Relaxed point defects in InSnTe2 (R-3m)

Each is one defect in a periodic cell, named by the atoms that it adds and removes. Nearby atoms may have rearranged, and its site needn't be the most stable one. Unless it was free, the lattice is the bulk crystal's, which may come from another functional.

One interstitial H atom (HIn8Sn8Te16), relaxed in r2SCAN+rVV10 with the lattice free:
33
Lattice="4.4606 7.726 0 0.0122 -15.459 -0.0277 0.0661 -25.7913 -14.4037" pbc="T T T"
In 0.125 -33.546 -14.415
In 2.335 -29.72 -14.415
In 2.297 -21.948 -14.402
H 3.493 -32.94 -13.628
Te 0.065 -28.359 -12.576
Te 4.512 -28.377 -12.557
Te 2.273 -24.535 -12.576
Te 2.142 -32.16 -12.432
Sn 2.283 -27.091 -10.83
Sn 4.426 -23.177 -10.754
Sn 2.288 -19.359 -10.811
Sn 4.511 -15.508 -10.811
Te 2.242 -21.916 -8.924
Te 4.487 -18.062 -8.917
Te 0.043 -18.037 -8.918
Te 2.244 -14.225 -8.918
In 2.263 -16.778 -7.203
In 4.498 -12.918 -7.218
In 2.274 -9.043 -7.209
In 4.491 -5.202 -7.209
Te 2.284 -19.344 -5.495
Te 4.496 -15.512 -5.495
Te 2.261 -11.626 -5.49
Te 4.484 -7.759 -5.479
Sn 0.132 -10.397 -3.658
Sn 0.045 -18.095 -3.638
Sn 2.295 -14.198 -3.638
Sn 2.256 -6.472 -3.594
Te 0.047 -12.943 -1.874
Te 2.295 -9.05 -1.874
Te 0.014 -5.178 -1.852
Te 2.31 -1.353 -1.888
In 0.292 -0.188 -0.195
